Relaxed structures from a DFT study of In on Mo's site in free-standing monolayer 2H-MoS2

They can include metastable forms and reference structures, such as a clean host or a free molecule. Learned potentials proposed many of the starting structures, and made any amorphous part.

A slab (InMo35S72, charge +2, net moment 1 μB), relaxed in r2SCAN+rVV10:
108
Lattice="19.0338 0 0 -9.5169 16.4837 0 0 0 19" pbc="T T F"
S 6.36 1.839 7.94
S 9.516 1.836 7.941
S 12.68 1.84 7.943
S -0.003 2.016 7.903
S -1.606 4.649 7.936
S 1.609 4.642 7.937
S 4.773 4.587 7.939
S 7.937 4.581 7.941
S 11.098 4.579 7.943
S 14.261 4.576 7.94
S -3.184 7.336 7.942
S -0.003 7.349 7.939
S 3.177 7.339 7.938
S 6.349 7.322 7.939
S 9.515 7.321 7.942
S 12.682 7.321 7.939
S -4.755 10.058 7.942
S -1.588 10.072 7.939
S 1.577 10.07 7.94
S 4.743 10.054 7.94
S 7.934 10.061 7.941
S 11.094 10.062 7.94
S -6.293 12.767 7.936
S -3.153 12.806 7.94
S -0.007 12.814 7.941
S 3.138 12.801 7.94
S 6.274 12.753 7.934
S 7.723 15.447 7.901
S -7.772 15.472 7.903
S 4.665 15.54 7.935
S -4.692 15.555 7.938
S -1.571 15.565 7.94
S 1.562 15.564 7.942
S 3.187 1.839 7.953
S 15.871 1.813 7.963
S 9.506 12.838 7.963
Mo 6.376 0.003 9.501
Mo 9.513 0.005 9.503
Mo 12.652 0.003 9.504
Mo 11.097 2.748 9.502
Mo 14.268 2.749 9.503
Mo 1.623 2.84 9.5
Mo 4.778 2.758 9.5
Mo 7.938 2.752 9.501
Mo -1.591 2.859 9.502
Mo -0.001 5.531 9.501
Mo 3.192 5.52 9.5
Mo 6.353 5.498 9.5
Mo 9.516 5.494 9.501
Mo 12.683 5.496 9.502
Mo 15.839 5.509 9.502
Mo -1.592 8.25 9.501
Mo 1.585 8.248 9.501
Mo 4.761 8.235 9.5
Mo 7.928 8.236 9.501
Mo 11.101 8.235 9.501
Mo 14.265 8.235 9.501
Mo -3.168 10.979 9.501
Mo -0.005 10.986 9.502
Mo 3.157 10.976 9.502
Mo 6.329 10.954 9.502
Mo 9.515 10.98 9.502
Mo 12.691 10.962 9.501
Mo 7.815 13.65 9.503
Mo -7.835 13.675 9.502
Mo -4.727 13.717 9.501
Mo -1.581 13.732 9.502
Mo 1.568 13.729 9.503
Mo 4.711 13.709 9.503
Mo 6.213 16.427 9.502
Mo -6.245 16.468 9.501
In 9.499 16.471 9.491
S 3.187 1.839 11.048
S 15.872 1.813 11.042
S 9.507 12.838 11.042
S 6.359 1.839 11.062
S 9.515 1.837 11.064
S 12.68 1.841 11.064
S -0.002 2.011 11.094
S -1.605 4.649 11.067
S 1.609 4.641 11.064
S 4.773 4.587 11.061
S 7.936 4.582 11.061
S 11.097 4.58 11.06
S 14.261 4.577 11.064
S -3.183 7.336 11.061
S -0.003 7.349 11.063
S 3.177 7.339 11.062
S 6.349 7.321 11.062
S 9.515 7.321 11.059
S 12.682 7.321 11.063
S -4.755 10.058 11.061
S -1.588 10.072 11.063
S 1.577 10.069 11.063
S 4.743 10.052 11.063
S 7.935 10.06 11.062
S 11.095 10.061 11.063
S -6.293 12.768 11.067
S -3.154 12.806 11.064
S -0.008 12.813 11.064
S 3.138 12.8 11.065
S 6.274 12.752 11.072
S 7.728 15.449 11.099
S -7.776 15.474 11.094
S 4.666 15.54 11.072
S -4.693 15.555 11.065
S -1.572 15.565 11.064
S 1.561 15.564 11.064

A slab (InMo35S72, net moment 1 μB), relaxed in r2SCAN+rVV10:
108
Lattice="19.0338 0 0 -9.5169 16.4837 0 0 0 19" pbc="T T F"
S 6.355 1.835 7.946
S 9.519 1.833 7.945
S 12.682 1.834 7.945
S 0.007 2.013 7.905
S -1.6 4.645 7.938
S 4.769 4.583 7.946
S 7.936 4.579 7.946
S 11.103 4.579 7.946
S 14.269 4.583 7.945
S 1.607 4.651 7.936
S -3.174 7.341 7.943
S 3.18 7.343 7.943
S 6.349 7.323 7.946
S 9.519 7.321 7.946
S 12.689 7.323 7.945
S 0.002 7.353 7.943
S -4.743 10.058 7.942
S -1.579 10.074 7.942
S 1.584 10.074 7.942
S 4.747 10.058 7.942
S 7.932 10.062 7.945
S 11.105 10.063 7.946
S -6.287 12.768 7.936
S -3.144 12.804 7.942
S 0.003 12.813 7.942
S 3.149 12.804 7.942
S 6.291 12.766 7.935
S -7.759 15.469 7.898
S -4.683 15.544 7.936
S 4.693 15.546 7.937
S 7.776 15.472 7.905
S -1.565 15.561 7.943
S 1.571 15.561 7.942
S 3.172 1.826 7.966
S 15.864 1.829 7.963
S 9.521 12.824 7.966
Mo 9.52 -0.001 9.502
Mo 7.938 2.748 9.503
Mo 11.101 2.748 9.502
Mo 4.771 2.753 9.503
Mo 14.266 2.752 9.502
Mo -1.609 2.85 9.502
Mo 1.608 2.86 9.503
Mo -3.184 5.523 9.502
Mo 0.003 5.537 9.503
Mo 3.189 5.525 9.503
Mo 6.351 5.495 9.503
Mo 9.519 5.493 9.503
Mo 12.687 5.496 9.502
Mo -4.757 8.239 9.502
Mo 4.761 8.24 9.503
Mo 7.933 8.235 9.503
Mo 11.106 8.235 9.503
Mo -1.585 8.253 9.503
Mo 1.59 8.254 9.503
Mo -6.322 10.96 9.502
Mo -3.158 10.979 9.502
Mo 0.002 10.987 9.503
Mo 3.163 10.979 9.503
Mo 6.326 10.958 9.502
Mo 9.518 10.975 9.503
Mo -7.841 13.658 9.502
Mo -4.717 13.712 9.502
Mo -1.57 13.729 9.502
Mo 1.576 13.729 9.502
Mo 4.722 13.711 9.502
Mo 7.843 13.661 9.502
Mo -6.231 16.445 9.502
In -9.504 16.475 9.494
Mo -3.136 16.478 9.503
Mo 3.141 16.479 9.502
Mo 6.243 16.451 9.502
S 3.172 1.826 11.039
S 15.864 1.829 11.041
S 9.521 12.824 11.039
S 6.355 1.835 11.059
S 9.52 1.833 11.06
S 12.682 1.834 11.059
S 0.006 2.008 11.095
S -1.6 4.645 11.067
S 4.769 4.583 11.06
S 7.936 4.579 11.059
S 11.103 4.579 11.059
S 14.269 4.583 11.06
S 1.606 4.65 11.07
S -3.175 7.341 11.063
S 3.18 7.343 11.063
S 6.35 7.323 11.06
S 9.52 7.321 11.059
S 12.689 7.323 11.06
S 0.002 7.353 11.063
S -4.743 10.058 11.062
S -1.579 10.074 11.063
S 1.584 10.074 11.064
S 4.747 10.058 11.063
S 7.932 10.062 11.06
S 11.105 10.063 11.059
S -6.288 12.768 11.069
S -3.144 12.804 11.063
S 0.003 12.813 11.063
S 3.149 12.804 11.063
S 6.292 12.766 11.069
S -7.763 15.471 11.102
S -4.684 15.545 11.069
S 4.693 15.546 11.067
S 7.78 15.474 11.096
S -1.565 15.561 11.062
S 1.572 15.562 11.062

A slab (InMo35S72, net moment 3 μB), relaxed in r2SCAN+rVV10:
108
Lattice="19.0338 0 0 -9.5169 16.4837 0 0 0 19" pbc="T T F"
S 9.513 1.834 7.95
S 12.678 1.834 7.946
S -0.002 2.013 7.907
S 1.602 4.648 7.944
S 14.266 4.584 7.949
S -1.604 4.65 7.939
S -3.179 7.343 7.949
S -4.748 10.059 7.948
S -1.584 10.073 7.949
S 1.579 10.072 7.949
S 4.743 10.056 7.948
S -6.294 12.769 7.939
S -3.152 12.805 7.948
S -0.004 12.813 7.947
S 3.144 12.802 7.944
S 6.289 12.766 7.934
S -7.772 15.475 7.906
S -4.691 15.546 7.94
S 4.684 15.544 7.931
S 7.77 15.475 7.898
S -1.573 15.562 7.948
S 1.564 15.561 7.944
S 3.168 1.829 7.972
S 6.35 1.835 7.954
S 15.864 1.829 7.966
S 4.764 4.582 7.956
S 7.93 4.579 7.954
S 11.098 4.58 7.951
S 3.175 7.34 7.953
S 6.345 7.321 7.954
S 9.514 7.321 7.953
S 12.684 7.324 7.951
S -0.001 7.352 7.951
S 7.928 10.06 7.95
S 11.102 10.062 7.951
S 9.514 12.821 7.965
Mo 9.514 -0.001 9.506
Mo 7.933 2.747 9.51
Mo 11.097 2.747 9.505
Mo 4.767 2.752 9.512
Mo 14.263 2.751 9.503
Mo -1.612 2.86 9.505
Mo 1.606 2.857 9.51
Mo -3.187 5.523 9.507
Mo -0.002 5.534 9.51
Mo 3.183 5.522 9.513
Mo 6.347 5.495 9.512
Mo 9.515 5.493 9.509
Mo 12.683 5.496 9.507
Mo 4.757 8.239 9.511
Mo 7.928 8.235 9.51
Mo 11.101 8.235 9.508
Mo 14.272 8.24 9.508
Mo -1.59 8.253 9.51
Mo 1.586 8.253 9.511
Mo -6.328 10.962 9.507
Mo -3.164 10.979 9.508
Mo -0.002 10.987 9.508
Mo 3.159 10.979 9.507
Mo 6.322 10.96 9.506
Mo 9.514 10.975 9.506
Mo -7.849 13.657 9.504
Mo -4.725 13.714 9.507
Mo -1.577 13.729 9.507
Mo 1.571 13.729 9.504
Mo 4.719 13.713 9.501
Mo 7.842 13.659 9.501
Mo -6.237 16.446 9.508
Mo 6.231 16.443 9.498
Mo -3.143 16.478 9.509
Mo 3.137 16.478 9.501
In 9.515 16.48 9.493
S 3.166 1.827 11.048
S 15.862 1.824 11.038
S 9.512 12.824 11.042
S 6.351 1.833 11.067
S 9.517 1.832 11.064
S 12.68 1.832 11.06
S -0.006 2.005 11.102
S -1.606 4.646 11.076
S 1.599 4.645 11.079
S 4.764 4.581 11.07
S 7.933 4.578 11.067
S 11.1 4.577 11.063
S 14.266 4.58 11.062
S -3.18 7.341 11.068
S 3.175 7.342 11.072
S 6.346 7.323 11.068
S 9.515 7.321 11.066
S 12.684 7.322 11.065
S -0.003 7.352 11.07
S -4.749 10.059 11.068
S -1.584 10.075 11.069
S 1.58 10.075 11.069
S 4.744 10.06 11.068
S 7.928 10.064 11.064
S 11.101 10.064 11.064
S -6.297 12.771 11.074
S -3.152 12.805 11.067
S -0.002 12.815 11.067
S 3.147 12.806 11.064
S 6.289 12.771 11.07
S -7.781 15.476 11.1
S -4.692 15.545 11.077
S 4.687 15.545 11.068
S 7.772 15.478 11.096
S -1.57 15.562 11.067
S 1.568 15.562 11.063

A slab (InMo35S72, charge +1, net moment 2 μB), relaxed in r2SCAN+rVV10:
108
Lattice="19.0338 0 0 -9.5169 16.4837 0 0 0 19" pbc="T T F"
S 6.358 1.839 7.945
S 9.523 1.835 7.944
S 12.691 1.837 7.944
S 0.011 2.039 7.906
S 4.775 4.587 7.944
S 7.94 4.579 7.945
S 11.106 4.577 7.947
S 14.271 4.574 7.944
S -1.599 4.655 7.939
S 1.615 4.658 7.936
S -3.177 7.34 7.945
S 3.182 7.345 7.942
S 6.352 7.322 7.945
S 9.521 7.318 7.945
S 12.689 7.32 7.944
S 0.002 7.357 7.942
S -4.749 10.06 7.943
S -1.583 10.076 7.943
S 1.582 10.076 7.943
S 4.746 10.055 7.942
S 7.932 10.056 7.944
S 11.103 10.058 7.945
S -6.299 12.773 7.939
S -3.151 12.808 7.943
S -0.001 12.817 7.943
S 3.146 12.803 7.942
S 6.289 12.755 7.936
S -7.777 15.479 7.896
S 4.684 15.54 7.939
S 7.756 15.454 7.906
S -4.694 15.552 7.939
S -1.569 15.566 7.943
S 1.571 15.565 7.945
S 3.18 1.833 7.961
S 15.887 1.817 7.967
S 9.519 12.813 7.961
In 0.002 -0.001 9.494
Mo 6.375 0.001 9.503
Mo 9.519 0.004 9.504
Mo 12.663 0.002 9.504
Mo 7.942 2.749 9.503
Mo 11.106 2.746 9.504
Mo 14.277 2.746 9.504
Mo 4.776 2.758 9.503
Mo -1.582 2.864 9.504
Mo 1.621 2.865 9.503
Mo 0.006 5.542 9.503
Mo 3.196 5.527 9.503
Mo 6.355 5.496 9.503
Mo 9.522 5.492 9.503
Mo 12.692 5.493 9.504
Mo 15.847 5.515 9.504
Mo 4.763 8.239 9.504
Mo 7.935 8.232 9.503
Mo 11.107 8.231 9.503
Mo 14.272 8.238 9.503
Mo -1.586 8.254 9.504
Mo 1.59 8.254 9.504
Mo -3.164 10.982 9.503
Mo -0.001 10.989 9.504
Mo 3.163 10.979 9.504
Mo 6.328 10.952 9.503
Mo 9.516 10.969 9.503
Mo 12.703 10.962 9.503
Mo 7.846 13.647 9.503
Mo -7.859 13.665 9.502
Mo -4.727 13.718 9.503
Mo -1.576 13.733 9.503
Mo 1.575 13.73 9.504
Mo 4.72 13.707 9.504
Mo 6.245 16.421 9.503
Mo -6.246 16.457 9.502
S 3.18 1.833 11.044
S 15.887 1.816 11.04
S 9.52 12.814 11.044
S 6.358 1.839 11.061
S 9.522 1.835 11.063
S 12.691 1.837 11.064
S 0.012 2.035 11.096
S 4.775 4.586 11.063
S 7.94 4.579 11.061
S 11.105 4.577 11.061
S 14.271 4.574 11.064
S -1.599 4.655 11.068
S 1.615 4.658 11.071
S -3.177 7.34 11.063
S 3.182 7.345 11.065
S 6.352 7.322 11.062
S 9.521 7.318 11.061
S 12.689 7.32 11.063
S 0.002 7.357 11.065
S -4.749 10.06 11.063
S -1.584 10.076 11.064
S 1.582 10.075 11.065
S 4.747 10.055 11.065
S 7.932 10.056 11.063
S 11.103 10.058 11.061
S -6.3 12.774 11.066
S -3.152 12.809 11.063
S -0.002 12.817 11.065
S 3.146 12.803 11.066
S 6.29 12.756 11.071
S -7.78 15.481 11.104
S 4.686 15.541 11.068
S 7.76 15.456 11.095
S -4.695 15.553 11.066
S -1.57 15.566 11.063
S 1.571 15.565 11.063

A slab (InMo35S72, charge +1), relaxed in r2SCAN+rVV10:
108
Lattice="19.0338 0 0 -9.5169 16.4837 0 0 0 19" pbc="T T F"
S 6.353 1.84 7.945
S 9.513 1.836 7.942
S 12.675 1.841 7.944
S -0.005 1.986 7.916
S -1.61 4.633 7.943
S 1.604 4.63 7.945
S 4.768 4.588 7.942
S 7.933 4.581 7.944
S 11.095 4.581 7.944
S 14.259 4.588 7.94
S -3.179 7.336 7.942
S -0.002 7.343 7.941
S 3.174 7.335 7.943
S 6.346 7.324 7.944
S 9.514 7.324 7.946
S 12.682 7.324 7.943
S -4.747 10.053 7.943
S -1.583 10.068 7.942
S 1.578 10.068 7.942
S 4.742 10.053 7.944
S 7.935 10.068 7.944
S 11.094 10.068 7.943
S -6.271 12.753 7.929
S -3.144 12.803 7.941
S -0.003 12.813 7.942
S 3.139 12.803 7.941
S 6.266 12.754 7.93
S -7.751 15.438 7.898
S 7.744 15.44 7.896
S -4.696 15.553 7.943
S -1.572 15.564 7.941
S 1.565 15.565 7.941
S 4.688 15.553 7.942
S 3.185 1.829 7.952
S 15.844 1.827 7.953
S 9.513 12.861 7.976
Mo 6.374 0 9.502
Mo 9.514 0.003 9.502
Mo 12.653 0.001 9.502
Mo -1.606 2.82 9.502
Mo 1.602 2.816 9.502
Mo 4.768 2.76 9.502
Mo 7.935 2.751 9.502
Mo 11.093 2.751 9.502
Mo 14.26 2.761 9.501
Mo -0.003 5.527 9.503
Mo 3.188 5.515 9.503
Mo 6.349 5.497 9.503
Mo 9.514 5.496 9.502
Mo 12.679 5.497 9.502
Mo 15.839 5.515 9.502
Mo -1.588 8.246 9.503
Mo 1.583 8.246 9.503
Mo 4.758 8.234 9.503
Mo 7.928 8.24 9.503
Mo 11.1 8.24 9.502
Mo 14.271 8.235 9.502
Mo -3.161 10.977 9.502
Mo -0.002 10.984 9.503
Mo 3.156 10.977 9.503
Mo 6.327 10.958 9.503
Mo 9.515 10.988 9.502
Mo 12.702 10.958 9.502
Mo -7.794 13.67 9.502
Mo -4.718 13.708 9.502
Mo -1.576 13.731 9.502
Mo 1.57 13.731 9.502
Mo 4.713 13.709 9.502
Mo 7.79 13.668 9.502
In 9.515 16.445 9.495
Mo -6.246 16.479 9.502
Mo 6.237 16.478 9.501
S 15.843 1.827 11.05
S 9.513 12.861 11.029
S 3.185 1.829 11.052
S 6.353 1.84 11.06
S 9.514 1.836 11.062
S 12.676 1.841 11.059
S -0.006 1.982 11.084
S -1.61 4.632 11.061
S 1.603 4.629 11.06
S 4.768 4.587 11.064
S 7.933 4.581 11.061
S 11.095 4.581 11.06
S 14.259 4.587 11.063
S -3.18 7.335 11.063
S -0.003 7.343 11.065
S 3.174 7.335 11.064
S 6.347 7.324 11.062
S 9.514 7.324 11.059
S 12.682 7.324 11.061
S -4.748 10.053 11.061
S -1.583 10.068 11.064
S 1.578 10.068 11.064
S 4.742 10.053 11.062
S 7.936 10.068 11.061
S 11.094 10.068 11.061
S -6.271 12.754 11.075
S -3.144 12.803 11.064
S -0.003 12.814 11.063
S 3.139 12.803 11.064
S 6.266 12.754 11.075
S -7.753 15.439 11.102
S 7.746 15.441 11.104
S -4.696 15.553 11.061
S -1.572 15.565 11.063
S 1.566 15.565 11.063
S 4.689 15.554 11.061

A slab (InMo35S72, charge +1, net moment 2 μB), relaxed in HSE06:
108
Lattice="18.902 0 0 -9.451 16.3696 0 0 0 19" pbc="T T F"
S 0.011 2.042 7.913
S -1.588 4.635 7.941
S 1.604 4.634 7.939
S 0.001 7.312 7.948
S 3.158 7.299 7.947
S -1.576 10.01 7.949
S 1.567 10.008 7.949
S 4.709 9.986 7.948
S -6.26 12.688 7.945
S -0.006 12.729 7.949
S 3.119 12.713 7.949
S 6.24 12.663 7.94
S 7.687 15.339 7.915
S -7.732 15.377 7.903
S -4.667 15.447 7.945
S 4.643 15.427 7.942
S 3.164 1.826 7.969
S 6.316 1.827 7.952
S 9.456 1.822 7.951
S 12.604 1.824 7.952
S 15.784 1.8 7.979
S 7.885 4.548 7.952
S 11.029 4.545 7.954
S 14.173 4.542 7.951
S 4.741 4.559 7.951
S -3.157 7.293 7.952
S 6.306 7.272 7.952
S 9.455 7.267 7.952
S 12.601 7.269 7.951
S -4.718 9.993 7.95
S 7.873 9.984 7.952
S 11.027 9.987 7.953
S -3.135 12.723 7.951
S 9.451 12.717 7.97
S -1.562 15.459 7.95
S 1.557 15.457 7.952
Mo 6.328 0.001 9.502
Mo 9.45 0.004 9.503
Mo 12.575 -0.001 9.503
In 18.896 0.004 9.496
Mo 4.745 2.743 9.501
Mo 7.888 2.731 9.502
Mo 11.03 2.726 9.503
Mo 14.178 2.727 9.503
Mo -1.563 2.865 9.502
Mo 1.619 2.856 9.501
Mo -3.163 5.48 9.502
Mo 0.004 5.509 9.502
Mo 3.172 5.496 9.502
Mo 6.311 5.459 9.502
Mo 9.456 5.453 9.502
Mo 12.605 5.454 9.502
Mo -1.577 8.201 9.502
Mo 1.577 8.201 9.502
Mo 4.727 8.184 9.502
Mo 7.879 8.174 9.502
Mo 11.029 8.173 9.502
Mo 14.172 8.184 9.502
Mo -6.288 10.889 9.503
Mo -3.146 10.908 9.502
Mo -0.005 10.916 9.502
Mo 3.137 10.903 9.503
Mo 6.277 10.874 9.503
Mo 9.448 10.889 9.502
Mo 7.787 13.539 9.502
Mo -7.809 13.567 9.502
Mo -4.701 13.627 9.502
Mo -1.569 13.64 9.503
Mo 1.56 13.635 9.503
Mo 4.682 13.611 9.503
Mo -6.203 16.349 9.501
Mo 6.188 16.29 9.503
S 3.163 1.826 11.033
S 15.785 1.8 11.026
S 9.452 12.718 11.035
S 6.315 1.827 11.052
S 9.456 1.822 11.054
S 12.604 1.824 11.054
S 0.011 2.04 11.087
S 7.885 4.548 11.052
S 11.029 4.546 11.051
S 14.173 4.542 11.054
S -1.587 4.635 11.063
S 1.604 4.633 11.064
S 4.741 4.559 11.052
S -3.157 7.293 11.053
S 0.001 7.311 11.056
S 3.158 7.298 11.056
S 6.306 7.272 11.052
S 9.454 7.267 11.052
S 12.601 7.269 11.054
S -4.718 9.993 11.055
S -1.576 10.01 11.056
S 1.567 10.008 11.056
S 4.709 9.985 11.057
S 7.873 9.984 11.053
S 11.027 9.987 11.052
S -6.261 12.689 11.059
S -3.135 12.723 11.054
S -0.006 12.729 11.056
S 3.119 12.713 11.057
S 6.24 12.664 11.065
S 7.69 15.341 11.088
S -7.735 15.379 11.097
S -4.668 15.447 11.059
S 4.644 15.427 11.064
S -1.563 15.459 11.055
S 1.556 15.457 11.054

A slab (InMo35S72, charge +1), relaxed in HSE06:
108
Lattice="18.902 0 0 -9.451 16.3696 0 0 0 19" pbc="T T F"
S 0 1.987 7.926
S 14.164 4.56 7.95
S -6.219 12.664 7.935
S 3.118 12.716 7.95
S 6.22 12.664 7.935
S -7.683 15.326 7.904
S 7.683 15.327 7.903
S 4.658 15.447 7.95
S 3.171 1.82 7.96
S 6.313 1.83 7.955
S 9.451 1.825 7.952
S 12.59 1.83 7.954
S 15.733 1.819 7.96
S -1.597 4.604 7.951
S 1.598 4.603 7.952
S 4.74 4.56 7.95
S 7.882 4.552 7.954
S 11.021 4.552 7.953
S -3.153 7.287 7.951
S 0.001 7.294 7.95
S 3.154 7.287 7.952
S 6.305 7.276 7.953
S 9.452 7.275 7.955
S 12.598 7.276 7.953
S -4.71 9.985 7.953
S -1.568 10.001 7.952
S 1.569 10.001 7.952
S 4.711 9.985 7.953
S 7.882 10 7.952
S 11.021 10 7.952
S -3.117 12.717 7.95
S 0 12.726 7.952
S 9.451 12.774 7.985
S -4.658 15.448 7.951
S -1.558 15.459 7.951
S 1.558 15.459 7.951
Mo 3.256 0.001 9.502
Mo 6.333 0 9.503
Mo 9.451 0.005 9.504
Mo 12.569 0.001 9.503
Mo 4.739 2.746 9.503
Mo 7.884 2.734 9.504
Mo 11.019 2.734 9.503
Mo 14.164 2.746 9.502
Mo -1.592 2.803 9.502
Mo 1.595 2.801 9.502
Mo 0 5.492 9.503
Mo 3.17 5.481 9.504
Mo 6.309 5.462 9.504
Mo 9.452 5.46 9.504
Mo 12.595 5.462 9.503
Mo 15.733 5.48 9.503
Mo -1.574 8.191 9.504
Mo 1.575 8.191 9.505
Mo 4.727 8.18 9.504
Mo 7.877 8.186 9.504
Mo 11.027 8.186 9.503
Mo 14.176 8.18 9.504
Mo -6.283 10.885 9.503
Mo -3.136 10.903 9.504
Mo 0.001 10.911 9.505
Mo 3.137 10.903 9.504
Mo 6.284 10.885 9.503
Mo 9.451 10.912 9.502
Mo -7.729 13.573 9.501
Mo -4.681 13.614 9.503
Mo -1.561 13.638 9.504
Mo 1.562 13.638 9.504
Mo 4.681 13.614 9.502
Mo 7.73 13.573 9.501
In 9.452 16.34 9.498
Mo 6.195 16.368 9.501
S 3.17 1.819 11.044
S 15.734 1.817 11.043
S 9.451 12.775 11.017
S 6.312 1.83 11.052
S 9.452 1.825 11.055
S 12.591 1.83 11.051
S -0.001 1.984 11.076
S -1.597 4.603 11.054
S 1.598 4.601 11.054
S 4.739 4.559 11.057
S 7.882 4.552 11.054
S 11.022 4.552 11.054
S 14.164 4.559 11.056
S -3.154 7.286 11.057
S 0.001 7.293 11.058
S 3.155 7.286 11.057
S 6.306 7.276 11.055
S 9.452 7.276 11.052
S 12.598 7.276 11.054
S -4.711 9.986 11.055
S -1.569 10.001 11.058
S 1.57 10.001 11.058
S 4.712 9.986 11.055
S 7.883 10.001 11.053
S 11.02 10.001 11.053
S -6.221 12.666 11.069
S -3.119 12.717 11.058
S 0.001 12.727 11.057
S 3.12 12.717 11.057
S 6.222 12.666 11.069
S -7.687 15.328 11.096
S 7.685 15.327 11.097
S -4.66 15.448 11.054
S 4.66 15.448 11.054
S -1.558 15.459 11.057
S 1.559 15.46 11.056

A slab (InMo35S72, charge +1), relaxed in HSE06:
108
Lattice="18.902 0 0 -9.451 16.3696 0 0 0 19" pbc="T T F"
S 0.006 2.044 7.912
S -1.588 4.639 7.941
S 1.603 4.63 7.942
S 0.002 7.312 7.949
S 3.158 7.298 7.949
S -1.575 10.01 7.95
S 4.711 9.986 7.949
S -6.26 12.688 7.947
S 3.12 12.713 7.949
S 6.243 12.666 7.942
S 7.683 15.344 7.912
S -7.735 15.379 7.909
S -4.666 15.447 7.946
S 4.64 15.426 7.942
S 3.165 1.829 7.967
S 6.317 1.826 7.952
S 9.457 1.822 7.952
S 12.605 1.824 7.953
S 15.787 1.799 7.982
S 7.886 4.548 7.953
S 11.03 4.545 7.955
S 14.174 4.542 7.953
S 4.742 4.558 7.952
S -3.157 7.294 7.952
S 6.307 7.272 7.953
S 9.455 7.267 7.953
S 12.601 7.269 7.952
S -4.718 9.993 7.951
S 1.568 10.008 7.95
S 7.874 9.984 7.952
S 11.028 9.987 7.952
S -3.134 12.723 7.951
S -0.005 12.729 7.95
S 9.45 12.715 7.967
S -1.562 15.459 7.951
S 1.556 15.457 7.953
Mo 6.329 0.001 9.503
Mo 9.449 0.004 9.504
Mo 12.574 -0.001 9.504
In 18.89 0.009 9.497
Mo 4.747 2.741 9.502
Mo 7.888 2.732 9.503
Mo 11.03 2.726 9.504
Mo 14.179 2.727 9.504
Mo -1.561 2.871 9.503
Mo 1.623 2.85 9.502
Mo -3.163 5.481 9.503
Mo 0.004 5.51 9.503
Mo 3.172 5.494 9.502
Mo 6.312 5.459 9.503
Mo 9.457 5.453 9.503
Mo 12.605 5.454 9.503
Mo -1.577 8.202 9.503
Mo 1.578 8.201 9.503
Mo 4.728 8.183 9.503
Mo 7.879 8.174 9.503
Mo 11.03 8.173 9.503
Mo 14.172 8.184 9.503
Mo -6.288 10.889 9.503
Mo -3.145 10.908 9.503
Mo -0.004 10.915 9.503
Mo 3.139 10.903 9.503
Mo 6.279 10.876 9.503
Mo 9.45 10.889 9.503
Mo 7.795 13.54 9.502
Mo -7.812 13.57 9.502
Mo -4.699 13.626 9.503
Mo -1.568 13.639 9.503
Mo 1.56 13.634 9.504
Mo 4.682 13.612 9.503
Mo -6.207 16.35 9.501
Mo 6.185 16.286 9.503
S 3.164 1.829 11.036
S 15.787 1.798 11.024
S 9.45 12.716 11.036
S 6.316 1.826 11.053
S 9.456 1.822 11.055
S 12.605 1.824 11.055
S 0.006 2.042 11.09
S 7.885 4.548 11.053
S 11.029 4.546 11.052
S 14.174 4.542 11.054
S -1.587 4.638 11.065
S 1.604 4.629 11.062
S 4.742 4.558 11.053
S -3.157 7.294 11.054
S 0.002 7.311 11.057
S 3.159 7.297 11.057
S 6.307 7.272 11.053
S 9.455 7.267 11.053
S 12.601 7.269 11.054
S -4.718 9.993 11.055
S -1.575 10.01 11.057
S 1.568 10.008 11.056
S 4.711 9.986 11.057
S 7.875 9.984 11.053
S 11.028 9.987 11.053
S -6.261 12.689 11.059
S -3.134 12.723 11.055
S -0.005 12.729 11.057
S 3.12 12.713 11.057
S 6.244 12.667 11.063
S 7.687 15.345 11.09
S -7.737 15.381 11.091
S -4.668 15.448 11.058
S 4.641 15.426 11.065
S -1.563 15.459 11.056
S 1.556 15.457 11.054
